Relaxed structures from a DFT study of interstitial O in a stack of amorphous Ta2O5 between TiN(001) electrodes

They can include metastable forms and reference structures, such as a clean host or a free molecule. Learned potentials proposed many of the starting structures, and made any amorphous part.

A periodic cell (N65O101Ta40Ti65), relaxed in r2SCAN:
271
Lattice="10.79 0 0 0 10.79 0 -0.1678 -0.109 26.7477" pbc="T T T"
Ti 10.139 0.89 0.049
N 1.456 1.37 0.029
N 3.112 3.838 0.034
Ti 9.351 5.113 0.015
Ti 2.762 5.857 0.029
N 10.56 9.678 0.025
Ti 6.017 0.085 0.074
N 8.089 0.516 0.098
Ti 7.668 2.608 0.093
N 7.266 4.67 0.098
N 0.643 5.501 0.069
N 4.793 6.318 0.06
Ti 6.797 6.656 0.058
Ti 0.252 7.598 0.104
Ti 4.309 8.433 0.105
Ti 1.839 10.151 0.096
N 3.921 10.499 0.154
Ti 9.738 3.04 2.046
N 10.156 0.946 2.131
N 3.52 1.774 2.122
Ti 5.598 2.169 2.122
N 1.038 3.434 2.096
N 5.186 4.251 2.113
N 9.343 5.093 2.14
Ti 0.637 5.498 2.129
N 2.7 5.911 2.118
N 6.846 6.75 2.12
Ti 8.943 7.15 2.105
N 0.208 7.582 2.139
Ti 2.275 7.988 2.141
Ti 6.418 8.833 2.13
N 8.497 9.237 2.098
Ti 10.551 9.665 2.136
N 1.85 10.077 2.149
N 6.011 0.103 2.159
Ti 8.083 0.518 2.178
Ti 1.454 1.367 2.164
N 7.664 2.593 2.153
Ti 3.108 3.836 2.159
Ti 7.26 4.669 2.167
Ti 4.769 6.315 2.159
N 4.349 8.409 2.166
Ti 3.928 10.512 2.183
N 1.437 1.355 4.246
Ti 7.674 2.597 4.239
N 9.743 3.015 4.221
Ti 1.01 3.423 4.239
N 3.096 3.839 4.233
N 7.256 4.675 4.234
Ti 2.689 5.917 4.247
N 4.762 6.336 4.248
Ti 6.836 6.756 4.223
N 8.912 7.164 4.23
Ti 0.188 7.588 4.203
Ti 8.493 9.236 4.236
Ti 1.843 10.069 4.241
Ti 6.008 0.105 4.273
N 8.078 0.518 4.266
Ti 10.152 0.935 4.263
Ti 3.52 1.77 4.28
N 5.59 2.179 4.259
Ti 5.172 4.254 4.254
Ti 9.341 5.087 4.281
N 0.612 5.508 4.273
N 2.27 7.993 4.257
Ti 4.355 8.408 4.261
N 6.424 8.821 4.254
N 10.565 9.649 4.286
N 3.928 10.484 4.296
Ti 1.424 1.346 6.329
Ti 3.069 3.838 6.311
N 5.162 4.264 6.327
Ti 7.255 4.682 6.301
Ti 4.751 6.36 6.349
N 1.846 10.061 6.349
N 6.01 0.095 6.406
Ti 8.08 0.512 6.36
N 10.147 0.931 6.394
N 3.504 1.771 6.369
Ti 5.608 2.169 6.407
N 7.67 2.597 6.367
Ti 9.722 3.017 6.368
N 1.003 3.427 6.374
N 9.314 5.091 6.355
Ti 0.592 5.522 6.432
N 2.681 5.918 6.37
N 6.824 6.755 6.383
Ti 8.892 7.163 6.354
N 0.187 7.573 6.365
Ti 2.263 7.988 6.363
N 4.343 8.406 6.416
Ti 6.426 8.828 6.375
N 8.489 9.229 6.401
Ti 3.929 10.472 6.415
Ti 10.567 9.615 6.462
Ti 5.161 4.344 8.344
N 7.235 4.669 8.331
N 1.429 1.358 8.43
Ti 3.395 1.877 8.415
Ti 7.733 2.66 8.441
N 3.056 3.849 8.382
Ti 9.25 5.084 8.408
Ti 2.7 5.891 8.435
N 8.883 7.144 8.447
N 2.266 7.969 8.433
Ti 1.809 10.043 8.429
Ti 6.159 0.071 8.491
N 8.09 0.536 8.498
Ti 10.121 0.992 8.489
N 5.598 2.205 8.486
N 9.733 3.013 8.478
Ti 0.983 3.355 8.473
N 4.732 6.327 8.477
Ti 6.802 6.734 8.531
Ti 0.206 7.546 8.499
Ti 4.353 8.307 8.539
N 6.421 8.803 8.505
N 10.529 9.644 8.509
N 3.925 10.495 8.53
N 0.592 5.463 8.583
Ti 8.443 9.163 8.562
O 3.629 1.73 10.439
O 4.856 4.096 10.362
O 5.854 0.315 10.525
Ta 5.708 2.284 10.544
O 9.356 5.107 10.532
O 6.707 6.196 10.452
O 1.828 10.026 10.512
Ta 3.689 10.563 10.529
O 0.273 7.512 10.61
Ta 10.677 9.489 10.567
O 10.407 0.796 10.656
O 7.387 3.213 10.675
O 0.885 3.435 10.663
Ta 0.531 5.572 10.68
O 2.539 5.673 10.726
O 4.294 8.701 10.686
O 8.677 9.217 10.681
Ta 7.728 5.2 11.573
Ta 4.078 5.086 11.752
Ta 0.437 2.027 11.905
O 8.229 6.971 12.34
O 5.401 2.052 12.44
O 4.537 6.748 12.375
O 4.264 10.568 12.527
O 6.021 4.637 12.601
O 0.175 5.302 12.61
Ta 8.3 8.8 12.648
O 10.31 9.322 12.571
O 1.46 0.648 12.659
Ta 4.286 8.577 12.774
O 6.336 9.183 12.76
O 9.724 2.514 12.915
O 2.41 8.78 12.961
O 7.998 0.155 13.105
O 3.365 4.078 13.083
Ta 6.044 0.473 13.229
O 8.343 4.557 13.528
O 1.211 3.125 13.586
Ta 1.068 9.89 13.868
Ta 10.37 4.24 14.05
O 7.067 2.204 14.241
Ta 6.57 4.172 14.426
O 10.351 0.236 14.548
O 8.644 8.534 14.517
O 4.446 8.188 14.621
Ta 8.771 1.193 14.675
O 5.489 0.046 14.938
Ta 2.662 3.809 14.907
O 6.069 5.993 14.885
O 0.484 8.38 14.929
O 9.903 5.915 15.043
O 4.879 3.589 15.257
O 3.322 5.603 15.339
O 2.09 10.5 15.326
O 9.456 2.905 15.47
O 0.901 4.268 15.625
Ta 9.797 7.584 15.736
O 2.818 2.189 15.86
Ta 4.651 6.825 15.924
O 7.853 0.253 15.961
O 7.136 4.135 16.411
O 8.072 7.34 16.833
Ta 6.019 10.571 16.811
Ta 2.095 0.755 16.934
O 0.421 1.531 16.925
O 5.405 8.709 16.991
O 5.735 1.683 17.184
Ta 10.243 3.279 17.306
Ta 5.478 3.489 17.303
O 3.299 7.335 17.287
O 5.624 5.825 17.425
O -0.11 7.746 17.509
O 4.041 10.674 17.456
O 9.227 4.928 17.553
Ta 7.57 5.844 17.715
O 3.649 3.829 17.75
O 1.815 9.732 17.879
O 0.932 3.899 18.189
Ta 3.617 8.878 18.234
O 7.184 10.444 18.322
O 10.014 10.222 18.422
O 9.386 2.588 18.786
O 2.273 1.519 18.85
Ta 0.369 8.762 19.013
O 6.071 3.663 19.089
Ta 2.489 3.694 19.241
O 7.708 6.404 19.523
Ta 8.534 10.333 19.646
O 2.323 8.155 19.695
O 4.858 8.908 19.697
O 2.425 5.414 19.772
O 9.345 8.561 19.98
O 5.948 1.016 20.313
O 0.229 7.049 20.252
O 0.97 10.331 20.359
O 3.776 2.847 20.477
O 9.604 4.818 20.572
Ta 2.044 0.931 20.721
O 9.203 0.928 20.736
Ta 9.181 6.633 20.739
O 1.109 2.914 20.774
Ta 9.37 2.873 20.776
Ta 5.67 2.855 20.904
O 7.286 9.547 20.871
Ta 5.474 10.094 21.032
O 7.625 3.07 21.118
O 3.59 0.032 21.156
Ta 2.042 6.79 21.165
O 3.613 6.154 21.819
O 5.58 4.437 22.02
O 1.001 5.388 22.22
O 8.825 6.902 22.534
O 1.432 1.31 22.613
O 5.506 1.886 22.647
O 9.93 2.985 22.65
O 1.947 8.023 22.666
Ta 1.239 3.618 22.766
O 5.558 9.37 22.759
O 10.364 9.775 22.765
O 3.023 3.803 23.002
Ta 4.481 5.228 23.318
O 5.284 6.896 23.515
Ta 0.446 0.096 23.75
Ta 5.98 8.496 24.416
Ta 5.456 1.849 24.505
Ta 8.931 7.035 24.54
Ta 2.127 7.829 24.544
O 0.668 3.402 24.613
O 9.124 5.03 24.636
O 2.82 6.053 24.623
O 8.058 8.859 24.603
O 9.925 1.066 24.725
O 7.498 2.511 24.705
Ta 9.345 3.066 24.656
O 5.112 3.985 24.722
O 0.092 7.435 24.742
O 5.89 -0.012 24.84
O 3.62 1.615 24.798
O 1.654 9.831 24.774
O 7.021 6.711 24.897
O 4.01 8.522 24.856
N 6.205 8.69 26.634
Ti 3.314 1.641 26.663
N 5.444 2.052 26.733
N 9.58 2.923 26.689
Ti 0.941 3.356 26.722
Ti 5.025 4.168 26.734
N 8.825 7.091 26.721
N 2.114 7.883 26.719
Ti 8.351 9.193 26.726

A periodic cell (N65O101Ta40Ti65), relaxed in r2SCAN:
271
Lattice="10.79 0 0 0 10.79 0 -0.1678 -0.109 26.7477" pbc="T T T"
N 1.455 1.352 0.036
N 3.115 3.832 0.04
Ti 5.184 4.269 0.015
Ti 9.381 5.091 0.032
Ti 2.753 5.853 0.037
Ti 6.799 6.628 0.016
Ti 8.482 9.265 0.021
N 10.549 9.654 0.03
Ti 6.013 0.087 0.081
N 8.082 0.495 0.088
Ti 10.136 0.861 0.057
Ti 7.676 2.595 0.089
N 7.268 4.626 0.143
N 0.645 5.482 0.075
N 4.793 6.31 0.061
Ti 0.232 7.595 0.099
Ti 4.312 8.413 0.095
Ti 1.84 10.134 0.1
N 3.915 10.495 0.157
Ti 9.74 3.021 2.049
N 10.152 0.929 2.133
N 3.518 1.762 2.124
Ti 5.6 2.158 2.118
N 1.038 3.42 2.101
N 5.184 4.24 2.123
N 9.345 5.077 2.145
Ti 0.64 5.484 2.134
N 2.699 5.902 2.119
N 6.843 6.736 2.111
Ti 8.934 7.129 2.107
N 0.2 7.567 2.137
Ti 2.268 7.978 2.148
Ti 6.408 8.819 2.106
N 8.49 9.22 2.098
Ti 10.546 9.649 2.135
N 6.006 0.094 2.164
Ti 8.077 0.509 2.177
Ti 1.451 1.352 2.168
N 7.665 2.579 2.156
Ti 3.103 3.825 2.165
Ti 7.26 4.65 2.174
Ti 4.768 6.306 2.161
N 4.343 8.398 2.159
N 1.846 10.064 2.152
Ti 3.926 10.5 2.183
N 1.434 1.343 4.249
Ti 7.673 2.581 4.247
N 9.741 3.002 4.224
Ti 1.008 3.41 4.246
N 3.094 3.829 4.237
N 7.255 4.664 4.239
Ti 2.685 5.905 4.246
N 4.76 6.326 4.248
Ti 6.835 6.746 4.232
N 8.909 7.152 4.231
Ti 0.185 7.577 4.206
Ti 8.486 9.224 4.224
Ti 1.84 10.058 4.244
Ti 6.006 0.091 4.276
N 8.076 0.505 4.266
Ti 10.15 0.92 4.263
Ti 3.519 1.76 4.281
N 5.588 2.167 4.26
Ti 5.17 4.245 4.258
Ti 9.339 5.075 4.278
N 0.609 5.497 4.276
N 2.268 7.982 4.259
Ti 4.353 8.396 4.259
N 6.421 8.808 4.252
N 10.562 9.636 4.287
N 3.925 10.472 4.296
Ti 1.422 1.335 6.331
Ti 3.066 3.829 6.312
N 5.16 4.254 6.33
Ti 7.255 4.67 6.303
Ti 4.749 6.353 6.348
N 6.007 0.085 6.404
Ti 8.077 0.501 6.361
N 10.145 0.921 6.395
N 3.502 1.761 6.37
Ti 5.605 2.157 6.409
N 7.668 2.586 6.369
Ti 9.721 3.006 6.37
N 1.001 3.417 6.376
N 9.312 5.081 6.356
Ti 0.588 5.511 6.436
N 2.678 5.908 6.37
N 6.822 6.745 6.383
Ti 8.889 7.153 6.355
N 0.184 7.563 6.368
Ti 2.259 7.978 6.361
N 4.341 8.396 6.417
Ti 6.424 8.819 6.382
N 8.485 9.218 6.399
N 1.843 10.051 6.351
Ti 3.928 10.461 6.414
Ti 10.562 9.606 6.464
Ti 5.159 4.337 8.345
N 7.234 4.66 8.333
N 1.427 1.35 8.431
Ti 3.393 1.871 8.415
Ti 7.731 2.652 8.441
N 3.054 3.841 8.383
Ti 9.251 5.076 8.412
Ti 2.696 5.884 8.439
N 8.881 7.136 8.447
N 2.264 7.961 8.433
Ti 1.806 10.034 8.43
Ti 6.155 0.061 8.489
N 8.087 0.526 8.499
Ti 10.118 0.983 8.491
N 5.597 2.198 8.488
N 9.731 3.004 8.48
Ti 0.979 3.347 8.474
N 4.728 6.319 8.477
Ti 6.8 6.727 8.525
Ti 0.201 7.538 8.5
Ti 4.349 8.297 8.542
N 6.418 8.795 8.508
N 10.526 9.636 8.511
N 3.921 10.487 8.53
N 0.59 5.456 8.584
Ti 8.44 9.155 8.567
O 3.626 1.725 10.44
O 4.856 4.089 10.36
O 5.851 0.309 10.525
Ta 5.709 2.276 10.545
O 9.354 5.1 10.533
O 6.703 6.192 10.45
O 1.825 10.022 10.514
Ta 3.685 10.56 10.528
O 0.269 7.508 10.611
Ta 10.673 9.484 10.568
O 10.403 0.792 10.658
O 7.387 3.203 10.675
O 0.88 3.432 10.665
Ta 0.528 5.567 10.681
O 2.538 5.669 10.726
O 4.289 8.696 10.683
O 8.672 9.214 10.685
Ta 7.725 5.201 11.572
Ta 4.08 5.085 11.747
Ta 0.43 2.025 11.908
O 8.224 6.97 12.341
O 5.403 2.049 12.442
O 4.536 6.745 12.375
O 4.259 10.566 12.526
O 6.021 4.633 12.596
O 0.171 5.301 12.611
O 10.304 9.32 12.575
O 1.451 0.646 12.663
Ta 8.294 8.799 12.652
Ta 4.277 8.575 12.768
O 6.332 9.184 12.76
O 9.721 2.508 12.925
O 2.4 8.776 12.96
O 7.996 0.151 13.123
O 3.367 4.073 13.076
Ta 6.042 0.47 13.233
O 8.344 4.557 13.528
O 1.21 3.129 13.584
Ta 1.059 9.885 13.869
Ta 10.368 4.238 14.052
O 7.07 2.205 14.248
Ta 6.57 4.174 14.424
O 8.637 8.527 14.522
O 10.344 0.234 14.56
O 4.443 8.197 14.613
Ta 8.769 1.196 14.694
O 5.486 0.059 14.944
Ta 2.668 3.817 14.901
O 6.063 5.998 14.871
O 0.477 8.383 14.94
O 9.905 5.913 15.049
O 4.881 3.593 15.254
O 3.32 5.609 15.326
O 2.091 10.505 15.318
O 9.456 2.909 15.481
O 0.902 4.262 15.629
Ta 9.789 7.582 15.743
O 2.83 2.193 15.846
Ta 4.654 6.833 15.913
O 7.849 0.255 15.987
O 7.133 4.146 16.404
O 8.071 7.334 16.846
Ta 6.018 10.573 16.816
Ta 2.106 0.765 16.918
O 0.436 1.555 16.923
O 5.401 8.719 16.964
O 5.737 1.688 17.207
Ta 10.275 3.303 17.309
Ta 5.485 3.494 17.304
O 3.284 7.346 17.265
O 5.62 5.849 17.414
O 4.031 10.684 17.448
O 10.675 7.748 17.517
O 9.218 4.924 17.555
O 3.656 3.847 17.735
Ta 7.562 5.838 17.727
O 1.797 9.752 17.874
O 0.946 3.975 18.199
Ta 3.595 8.884 18.217
O 9.98 10.216 18.412
O 7.148 10.433 18.363
O 2.277 1.572 18.827
O 9.447 2.598 18.8
Ta 0.361 8.773 19.014
O 6.108 3.73 19.074
Ta 2.509 3.735 19.238
O 7.712 6.396 19.535
O 4.878 8.914 19.635
O 2.324 8.182 19.692
Ta 8.53 10.332 19.662
O 2.517 5.454 19.802
O 9.341 8.564 20.003
O 5.966 1.109 20.307
O 0.248 7.064 20.25
O 0.927 10.355 20.337
O 3.822 2.924 20.459
O 9.657 4.818 20.549
O 9.188 0.943 20.731
Ta 2.015 0.954 20.672
Ta 9.199 6.622 20.73
O 1.157 2.945 20.77
Ta 9.395 2.888 20.786
Ta 5.693 2.954 20.924
O 7.28 9.581 20.927
Ta 5.475 10.166 20.919
O 3.58 0.073 21.006
O 7.652 3.128 21.129
Ta 2.055 6.806 21.173
O 3.66 6.282 21.893
O 5.621 4.553 22.031
O 1.047 5.391 22.211
O 8.832 6.829 22.52
O 1.491 1.327 22.594
O 9.977 2.959 22.648
O 5.499 2.005 22.656
O 1.896 8.049 22.66
O 5.337 9.557 22.676
Ta 1.33 3.618 22.78
O 10.377 9.806 22.752
O 3.092 3.896 23.006
Ta 4.571 5.387 23.351
O 5.437 7.046 23.565
Ta 0.481 0.116 23.728
Ta 5.847 8.818 24.348
Ta 5.423 1.967 24.514
Ta 8.807 6.921 24.526
Ta 2.027 7.812 24.535
O 7.849 8.711 24.486
Ta 9.382 3.024 24.647
O 0.736 3.349 24.612
O 9.272 4.954 24.636
O 2.87 6.096 24.606
O 9.946 1.03 24.728
O 7.521 2.514 24.702
O 5.121 4.025 24.724
O 5.862 0.031 24.805
O 3.611 1.64 24.795
O 0.084 7.404 24.764
O 1.642 9.827 24.774
O 7.129 6.273 24.925
O 3.952 8.562 24.868
N 6.19 8.676 26.62
Ti 3.31 1.63 26.685
N 5.444 2.056 26.733
N 9.591 2.897 26.684
Ti 0.953 3.334 26.721
N 8.807 7.071 26.714
N 2.097 7.869 26.721

A periodic cell (N65O101Ta40Ti65), relaxed in r2SCAN:
271
Lattice="10.79 0 0 0 10.79 0 -0.1678 -0.109 26.7477" pbc="T T T"
N 1.459 1.374 0.031
N 3.116 3.841 0.036
Ti 9.354 5.116 0.017
Ti 2.766 5.86 0.03
N 10.564 9.681 0.026
Ti 6.02 0.087 0.076
N 8.093 0.519 0.1
Ti 10.143 0.893 0.051
Ti 7.672 2.61 0.094
N 7.27 4.673 0.1
N 0.646 5.504 0.071
N 4.797 6.321 0.062
Ti 6.801 6.659 0.06
Ti 0.256 7.601 0.106
Ti 4.313 8.436 0.106
Ti 1.843 10.154 0.098
N 3.925 10.502 0.156
Ti 9.742 3.043 2.047
N 10.159 0.95 2.133
N 3.523 1.777 2.123
Ti 5.602 2.172 2.124
N 1.042 3.437 2.098
N 5.19 4.254 2.115
N 9.346 5.096 2.142
Ti 0.641 5.501 2.131
N 2.704 5.915 2.12
N 6.85 6.754 2.122
Ti 8.947 7.153 2.107
N 0.212 7.585 2.141
Ti 2.279 7.992 2.143
Ti 6.422 8.836 2.132
N 8.501 9.24 2.1
Ti 10.555 9.668 2.138
N 6.014 0.106 2.161
Ti 8.087 0.522 2.18
Ti 1.457 1.37 2.166
N 7.668 2.597 2.155
Ti 3.112 3.839 2.161
Ti 7.264 4.672 2.169
Ti 4.773 6.318 2.161
N 4.353 8.412 2.168
N 1.854 10.08 2.151
Ti 3.932 10.516 2.185
N 1.441 1.359 4.248
Ti 7.678 2.6 4.24
N 9.747 3.018 4.223
Ti 1.014 3.426 4.242
N 3.1 3.842 4.235
N 7.26 4.678 4.236
Ti 2.693 5.92 4.249
N 4.766 6.339 4.25
Ti 6.839 6.759 4.225
N 8.916 7.167 4.232
Ti 0.192 7.591 4.205
Ti 8.497 9.239 4.237
Ti 1.847 10.072 4.243
Ti 6.012 0.108 4.275
N 8.082 0.521 4.268
Ti 10.156 0.938 4.265
Ti 3.524 1.774 4.282
N 5.594 2.182 4.261
Ti 5.176 4.257 4.256
Ti 9.345 5.09 4.282
N 0.615 5.511 4.275
N 2.274 7.996 4.259
Ti 4.359 8.411 4.263
N 6.428 8.824 4.256
N 10.569 9.653 4.288
N 3.932 10.487 4.298
Ti 1.428 1.349 6.331
Ti 3.073 3.841 6.313
N 5.166 4.267 6.329
Ti 7.259 4.685 6.303
N 6.014 0.099 6.408
Ti 8.084 0.515 6.362
N 10.151 0.935 6.396
N 3.508 1.774 6.371
Ti 5.612 2.172 6.409
N 7.674 2.6 6.369
Ti 9.726 3.021 6.37
N 1.007 3.43 6.376
N 9.318 5.094 6.357
Ti 0.596 5.525 6.434
N 2.685 5.921 6.372
Ti 4.755 6.363 6.351
N 6.828 6.758 6.385
Ti 8.895 7.167 6.356
N 0.191 7.576 6.367
Ti 2.267 7.991 6.364
N 4.347 8.409 6.418
Ti 6.43 8.831 6.377
N 8.492 9.232 6.403
N 1.85 10.064 6.351
Ti 3.933 10.475 6.417
Ti 10.571 9.619 6.463
Ti 5.165 4.348 8.346
N 7.239 4.672 8.333
N 1.433 1.361 8.432
Ti 3.399 1.881 8.417
Ti 7.737 2.663 8.443
N 3.06 3.852 8.384
Ti 9.254 5.088 8.409
Ti 2.704 5.894 8.438
N 8.887 7.147 8.448
N 2.27 7.972 8.434
Ti 1.813 10.047 8.431
Ti 6.163 0.074 8.493
N 8.094 0.539 8.5
Ti 10.125 0.996 8.491
N 5.602 2.208 8.488
N 9.737 3.016 8.48
Ti 0.986 3.359 8.475
N 4.736 6.33 8.479
Ti 6.805 6.737 8.533
Ti 0.21 7.549 8.501
Ti 4.356 8.31 8.541
N 6.425 8.807 8.507
N 10.533 9.647 8.51
N 3.928 10.498 8.532
N 0.596 5.466 8.585
Ti 8.447 9.166 8.564
O 3.633 1.734 10.441
O 4.86 4.099 10.363
O 5.859 0.318 10.527
Ta 5.712 2.287 10.546
O 9.361 5.11 10.533
O 6.711 6.2 10.454
O 1.832 10.029 10.514
Ta 3.693 10.566 10.531
O 0.277 7.516 10.611
Ta 10.681 9.492 10.569
O 10.411 0.799 10.657
O 7.391 3.215 10.677
O 0.889 3.438 10.665
Ta 0.535 5.575 10.682
O 2.543 5.677 10.728
O 4.298 8.705 10.687
O 8.681 9.22 10.683
Ta 7.732 5.204 11.575
Ta 4.082 5.089 11.754
Ta 0.441 2.03 11.906
O 8.234 6.974 12.342
O 5.405 2.055 12.442
O 4.541 6.751 12.376
O 4.268 10.571 12.528
O 6.025 4.64 12.602
O 0.179 5.305 12.611
Ta 8.304 8.803 12.649
O 10.314 9.325 12.573
O 1.464 0.651 12.66
Ta 4.29 8.58 12.776
O 6.34 9.186 12.761
O 9.728 2.516 12.917
O 2.414 8.783 12.962
O 8.003 0.158 13.106
O 3.369 4.08 13.085
Ta 6.049 0.476 13.23
O 8.347 4.559 13.529
O 1.215 3.128 13.587
Ta 1.073 9.893 13.87
Ta 10.374 4.243 14.052
O 7.072 2.206 14.243
Ta 6.574 4.174 14.428
O 8.648 8.537 14.519
O 10.355 0.239 14.55
O 4.451 8.19 14.623
Ta 8.776 1.195 14.677
O 5.494 0.048 14.939
Ta 2.666 3.811 14.909
O 6.073 5.995 14.886
O 0.488 8.382 14.93
O 9.908 5.917 15.045
O 4.883 3.591 15.257
O 3.325 5.605 15.34
O 2.095 10.502 15.328
O 9.46 2.908 15.472
O 0.905 4.269 15.627
Ta 9.801 7.587 15.737
O 2.822 2.19 15.861
Ta 4.656 6.827 15.925
O 7.857 0.255 15.963
O 7.14 4.137 16.413
O 8.076 7.342 16.833
Ta 6.023 10.573 16.812
Ta 2.099 0.757 16.936
O 0.426 1.534 16.927
O 5.409 8.711 16.992
O 5.74 1.684 17.185
Ta 10.248 3.282 17.307
Ta 5.482 3.49 17.304
O 3.302 7.338 17.287
O 5.627 5.827 17.427
O -0.107 7.749 17.511
O 4.045 10.677 17.458
O 9.231 4.931 17.554
Ta 7.574 5.846 17.715
O 3.653 3.83 17.752
O 1.819 9.734 17.88
O 0.936 3.902 18.191
Ta 3.621 8.88 18.235
O 7.187 10.447 18.324
O 10.018 10.225 18.423
O 9.391 2.591 18.788
O 2.278 1.521 18.851
Ta 0.373 8.766 19.014
O 6.074 3.664 19.09
Ta 2.493 3.696 19.243
O 7.712 6.407 19.523
Ta 8.538 10.336 19.647
O 2.327 8.158 19.696
O 4.863 8.907 19.697
O 2.431 5.416 19.774
O 9.35 8.565 19.982
O 5.952 1.016 20.317
O 0.232 7.051 20.251
O 0.974 10.335 20.36
O 3.779 2.846 20.48
O 9.607 4.821 20.575
Ta 2.05 0.934 20.722
O 9.206 0.93 20.738
Ta 9.185 6.636 20.74
O 1.112 2.917 20.776
Ta 9.374 2.875 20.777
Ta 5.673 2.856 20.907
O 7.291 9.548 20.872
Ta 5.478 10.093 21.032
O 7.628 3.072 21.119
O 3.595 0.031 21.156
Ta 2.046 6.793 21.166
O 3.616 6.158 21.822
O 5.583 4.439 22.02
O 1.005 5.391 22.222
O 8.828 6.905 22.535
O 1.438 1.313 22.614
O 5.509 1.89 22.65
O 9.933 2.987 22.651
O 1.95 8.025 22.667
Ta 1.243 3.62 22.767
O 5.562 9.372 22.76
O 10.368 9.779 22.766
O 3.026 3.806 23.003
Ta 4.484 5.231 23.319
O 5.288 6.898 23.517
Ta 0.451 0.1 23.751
Ta 5.984 8.499 24.418
Ta 5.46 1.851 24.507
Ta 8.935 7.038 24.541
Ta 2.131 7.832 24.545
O 0.672 3.405 24.614
O 9.127 5.034 24.637
O 2.823 6.056 24.625
O 8.061 8.862 24.604
O 9.93 1.069 24.727
O 7.502 2.513 24.707
Ta 9.348 3.069 24.658
O 5.115 3.988 24.723
O 0.095 7.438 24.744
O 5.894 -0.01 24.841
O 3.623 1.618 24.799
O 1.658 9.834 24.776
O 7.025 6.715 24.899
O 4.014 8.525 24.858
N 6.209 8.693 26.636
Ti 3.317 1.644 26.665
N 5.448 2.055 26.735
N 9.583 2.926 26.691
Ti 0.945 3.36 26.724
Ti 5.029 4.172 26.735
N 8.829 7.095 26.722
N 2.117 7.886 26.721
Ti 8.354 9.197 26.727
